Relaxed structures: Pnma YScO3(100) on I-42d ZnGeP2(110)

2 cells of YScO3(100) on 2 of ZnGeP2(110), with [010] along [1-10]; the film is strained by −1.4% and −2.6% in the plane and +1.5% along its normal. The learned potential PET-MAD placed the film on the substrate, for up to three pairs of terminations. DFT then relaxed up to 6 Å on each side of the interface, with the rest of the substrate held and the rest of the film rigid, and the same atoms of each slab alone.

The interface (24 Ge, 84 O, 48 P, 28 Sc, 28 Y and 24 Zn atoms), relaxed in r2SCAN+rVV10:
236
Lattice="4.4856 6.2368 0 -8.6715 6.2368 0 0 0 56" pbc="T T F"
P -5.488 8.637 6.856
P 1.09 8.637 6.856
P -7.687 5.587 7.094
P -1.108 5.587 7.094
Zn -1.378 3.268 7.561
Ge -5.652 6.553 7.581
Ge 0.927 6.553 7.581
Zn -3.471 9.505 7.561
Zn -6.385 9.316 8.992
Zn 0.194 9.316 8.992
P 0.045 2.339 9.144
P -4.31 5.442 9.085
P 2.269 5.442 9.085
Ge -2.125 6.244 9.083
Ge 4.454 6.244 9.083
P -2.048 8.576 9.144
P -3.247 2.358 11.027
Ge -1.044 3.129 11.04
P -1.039 5.459 11.018
Zn -5.397 6.234 11.047
Zn 1.181 6.234 11.047
P -5.34 8.594 11.027
Ge -3.137 9.366 11.04
P -3.132 11.696 11.018
P 0.047 2.352 12.937
P -2.046 8.589 12.937
Zn 0 0 12.953
Ge -4.336 3.118 12.953
Ge 2.243 3.118 12.953
P -4.308 5.444 12.969
P 2.271 5.444 12.969
Zn -2.093 6.237 12.953
Zn -1.046 3.118 14.873
P -7.578 5.47 14.89
P -1 5.47 14.89
Ge -5.382 6.237 14.873
Ge 1.196 6.237 14.873
P -5.354 8.562 14.857
P 1.224 8.563 14.857
Zn -3.139 9.355 14.873
Ge 0 0 16.794
P 0.028 2.326 16.81
Zn -4.336 3.118 16.794
Zn 2.243 3.118 16.794
P -4.289 5.47 16.778
P 2.29 5.47 16.778
Ge -2.093 6.237 16.794
P -2.065 8.562 16.81
P -3.242 2.352 18.731
Ge -1.046 3.118 18.715
P -1.018 5.444 18.698
Zn -5.382 6.237 18.715
Zn 1.196 6.237 18.715
P -5.335 8.589 18.731
Ge -3.139 9.355 18.715
P -3.111 11.681 18.698
Zn 0 0 20.635
P 0.047 2.352 20.619
Ge -4.336 3.118 20.635
Ge 2.243 3.118 20.635
Zn -2.093 6.237 20.635
P -2.046 8.589 20.619
P -4.308 5.444 20.651
P 2.271 5.444 20.651
P -5.354 8.562 22.54
P 1.224 8.563 22.54
Zn -1.046 3.118 22.556
P -7.578 5.47 22.572
P -1 5.47 22.572
Ge -5.382 6.237 22.556
Ge 1.196 6.237 22.556
Zn -3.139 9.355 22.556
P 0.064 2.328 24.431
P -4.279 5.466 24.451
P 2.279 5.476 24.485
Ge 4.476 6.238 24.475
Ge -2.087 6.261 24.48
P -2.07 8.588 24.51
Zn 0.154 9.348 24.491
Zn -6.401 9.362 24.494
Ge -1.029 3.143 26.297
P -3.2 2.318 26.407
P -7.614 5.477 26.402
P -1.034 5.47 26.397
Zn -5.381 6.217 26.365
Ge -3.153 9.383 26.422
Zn 1.21 6.213 26.471
P -5.327 8.564 26.45
Zn -0.095 0.125 28.24
Ge -4.256 3.326 28.204
P -0.088 2.491 28.256
Ge 2.135 3.156 28.255
Zn -2.291 6.197 28.258
P -4.555 5.532 28.407
P -2.015 8.687 28.365
P 2.113 5.457 28.533
O -3.561 2.875 29.879
O -5.93 8.793 29.919
O -1.547 5.705 30.071
O -7.899 6.057 30.056
Sc -6.446 4.85 30.79
Y -0.94 7.835 30.802
Sc 0.067 4.776 30.887
Y -5.211 11.038 30.866
Sc -2.131 1.776 30.968
O -0.492 2.878 31.044
Sc -4.332 7.886 30.97
O -4.927 6.044 31.233
O -3.542 9.77 31.238
O 0.772 6.713 31.312
Y -3.155 4.803 31.377
Y -7.499 7.81 31.423
O 1.709 4.283 32.125
O 3.364 6.617 32.116
O -2.665 7.365 32.1
O -0.944 9.685 32.055
O -2.708 2.73 32.669
O -0.979 5.056 32.736
O -7.098 5.733 32.734
O -5.379 8.184 32.697
Y 1.282 6.272 33.448
Y -3.011 9.471 33.42
O 0.598 2.071 33.582
O -3.705 5.185 33.58
Sc 0.003 0.142 33.901
Sc -4.322 3.259 33.856
Sc 2.24 3.252 33.881
Sc -2.082 6.384 33.878
O -0.395 7.541 34.146
O -4.745 10.647 34.144
Y -1.1 3.332 34.196
Y -5.444 6.393 34.155
O -1.478 10.095 34.939
O 1.173 4.628 34.97
O 2.822 6.929 34.971
O -3.131 7.789 34.958
O -3.218 3.085 35.623
O -1.561 5.385 35.624
O -7.554 6.204 35.623
O -5.897 8.504 35.624
Y 3.295 4.87 36.335
Y -1.041 7.989 36.335
O -0.473 2.849 36.402
O -4.809 5.968 36.402
Sc -2.155 1.696 36.735
Sc -6.491 4.814 36.735
Sc 0.088 4.813 36.735
Sc -4.248 7.931 36.735
Y -3.118 4.759 37.132
O 0.649 6.777 37.069
Y -7.454 7.877 37.132
O -3.687 9.895 37.069
O 1.74 4.24 37.842
O 3.395 6.543 37.844
O -2.595 7.358 37.842
O -0.941 9.662 37.844
O -2.671 2.682 38.525
O -1.015 4.982 38.524
O -7.006 5.801 38.525
O -5.351 8.101 38.524
Y 1.293 6.316 39.237
Y -3.043 9.434 39.237
O 0.576 2.1 39.3
O -3.76 5.218 39.3
Sc 0.014 0.136 39.632
Sc -4.322 3.254 39.632
Sc 2.258 3.255 39.632
Sc -2.077 6.373 39.632
Y -1.116 3.311 40.032
Y -5.452 6.429 40.032
O -0.397 7.527 39.966
O -4.732 10.646 39.966
O 1.197 4.644 40.745
O 2.849 6.947 40.742
O -3.139 7.763 40.745
O -1.487 10.065 40.742
O -3.218 3.085 41.422
O -1.561 5.385 41.423
O -7.554 6.204 41.422
O -5.897 8.504 41.423
Y 3.295 4.87 42.134
Y -1.041 7.989 42.134
O -0.473 2.849 42.2
O -4.809 5.968 42.2
Sc -2.155 1.696 42.534
Sc -6.491 4.814 42.534
Sc 0.088 4.813 42.534
Sc -4.248 7.931 42.534
Y -3.118 4.759 42.93
O 0.649 6.777 42.867
Y -7.454 7.877 42.93
O -3.687 9.895 42.867
O 1.74 4.24 43.641
O 3.395 6.543 43.643
O -2.595 7.358 43.641
O -0.941 9.662 43.643
O -2.671 2.696 44.287
O -1.021 4.987 44.288
O -7.007 5.815 44.287
O -5.357 8.106 44.288
Y 1.297 6.309 45.007
Y -3.039 9.427 45.007
O 0.584 2.092 45.156
O -3.752 5.211 45.156
Sc 0.027 0.105 45.427
Sc -4.309 3.223 45.427
Sc 2.291 3.251 45.429
Sc -2.045 6.37 45.429
Y -1.145 3.335 45.837
Y -5.481 6.454 45.837
O -0.373 7.512 45.794
O -4.709 10.63 45.794
O 1.173 4.629 46.493
O 2.85 6.963 46.492
O -3.163 7.748 46.493
O -1.486 10.081 46.492
O -3.141 3.031 47.143
O -1.491 5.325 47.144
O -7.477 6.149 47.143
O -5.827 8.443 47.144
O -0.647 2.978 48.129
Y 3.415 4.787 48.054
O -4.983 6.096 48.129
Y -0.921 7.905 48.054
Sc -2.101 1.513 48.26
Sc -6.436 4.631 48.26
Sc 0.28 4.821 48.261
Sc -4.056 7.94 48.261
Y 1.074 1.738 48.493
Y -3.262 4.857 48.493
O 0.726 6.722 48.73
O -3.61 9.84 48.73
O 1.756 3.79 49.139
O 3.831 6.676 49.139
O -2.58 6.909 49.139
O -0.505 9.795 49.139

The strained slab of Pnma YScO3(100) alone (84 O, 28 Sc and 28 Y atoms), relaxed in r2SCAN+rVV10:
140
Lattice="4.4856 6.2368 0 -8.6715 6.2368 0 0 0 33.6" pbc="T T F"
O -3.653 2.962 7.296
O -1.58 5.843 7.294
O -7.988 6.079 7.294
O -5.917 8.961 7.295
O -0.547 2.913 7.701
O -4.883 6.033 7.7
Y 3.435 4.782 7.929
Y -0.9 7.899 7.93
Sc -2.208 1.89 8.169
Sc -0.104 4.813 8.169
Sc -6.544 5.008 8.169
Sc -4.441 7.933 8.168
O 0.83 6.655 8.288
O -3.507 9.774 8.289
Y 1.098 1.729 8.385
Y -3.238 4.851 8.383
O 1.662 4.313 9.282
O 3.316 6.612 9.281
O -2.674 7.43 9.281
O -1.021 9.73 9.282
O -2.681 2.675 9.94
O -1.001 5.011 9.938
O -7.017 5.796 9.938
O -5.337 8.13 9.939
O 0.544 2.129 10.639
O -3.792 5.247 10.638
Y 1.314 6.307 10.591
Y -3.022 9.424 10.591
Sc -0.007 0.18 11.003
Sc -4.343 3.299 11.003
Sc 2.216 3.272 11.002
Sc -2.12 6.389 11.002
O -0.414 7.549 11.262
O -4.749 10.668 11.263
Y -1.127 3.33 11.432
Y -5.463 6.448 11.432
O 1.19 4.653 12.139
O 2.84 6.95 12.139
O -3.146 7.771 12.139
O -1.496 10.068 12.139
O -3.227 3.099 12.791
O -1.57 5.399 12.792
O -7.562 6.217 12.791
O -5.905 8.517 12.792
Y 3.287 4.884 13.503
Y -1.049 8.002 13.503
O -0.481 2.863 13.569
O -4.817 5.981 13.569
Sc -2.164 1.71 13.903
Sc -6.5 4.828 13.903
Sc 0.079 4.827 13.903
Sc -4.256 7.945 13.903
O 0.64 6.791 14.236
O -3.696 9.909 14.236
Y -3.127 4.772 14.299
Y -7.463 7.891 14.299
O 1.732 4.254 15.009
O 3.386 6.557 15.012
O -2.604 7.372 15.009
O -0.95 9.675 15.012
O -2.679 2.696 15.693
O -1.024 4.996 15.691
O -7.015 5.814 15.693
O -5.359 8.114 15.691
Y 1.284 6.329 16.404
Y -3.051 9.448 16.404
O 0.567 2.114 16.467
O -3.769 5.232 16.467
Sc 0.005 0.149 16.8
Sc -4.331 3.268 16.8
Sc 2.25 3.269 16.799
Sc -2.086 6.387 16.799
O -0.405 7.541 17.134
O -4.741 10.659 17.134
Y -1.125 3.324 17.2
Y -5.46 6.443 17.2
O 1.188 4.658 17.913
O 2.84 6.96 17.91
O -3.148 7.776 17.913
O -1.496 10.078 17.91
O -3.227 3.099 18.589
O -1.57 5.399 18.59
O -7.562 6.217 18.589
O -5.905 8.517 18.59
Y 3.287 4.884 19.301
Y -1.049 8.002 19.301
O -0.481 2.863 19.368
O -4.817 5.981 19.368
Sc -2.164 1.71 19.701
Sc -6.5 4.828 19.701
Sc 0.079 4.827 19.701
Sc -4.256 7.945 19.701
O 0.64 6.791 20.035
O -3.696 9.909 20.035
Y -3.127 4.772 20.098
Y -7.463 7.891 20.098
O 1.732 4.254 20.808
O 3.386 6.557 20.811
O -2.604 7.372 20.808
O -0.95 9.675 20.811
O -2.68 2.71 21.454
O -1.029 5.001 21.456
O -7.016 5.828 21.454
O -5.365 8.119 21.456
Y 1.288 6.323 22.174
Y -3.048 9.441 22.174
O 0.575 2.106 22.324
O -3.761 5.225 22.324
Sc 0.018 0.118 22.595
Sc -4.317 3.236 22.595
Sc 2.282 3.265 22.596
Sc -2.054 6.383 22.596
Y -1.154 3.349 23.004
Y -5.489 6.467 23.004
O -0.382 7.525 22.961
O -4.717 10.644 22.961
O 1.164 4.643 23.66
O 2.841 6.976 23.66
O -3.172 7.761 23.66
O -1.495 10.095 23.66
O -3.15 3.044 24.31
O -1.5 5.339 24.311
O -7.486 6.163 24.31
O -5.836 8.457 24.311
Y 3.406 4.801 25.222
Y -0.929 7.919 25.222
O -0.656 2.992 25.296
O -4.991 6.11 25.296
Sc -2.109 1.526 25.427
Sc -6.445 4.645 25.427
Sc 0.271 4.835 25.429
Sc -4.064 7.953 25.429
Y 1.065 1.752 25.66
Y -3.271 4.87 25.66
O 0.717 6.735 25.897
O -3.619 9.854 25.897
O 1.747 3.804 26.307
O 3.823 6.69 26.306
O -2.589 6.922 26.307
O -0.513 9.808 26.306
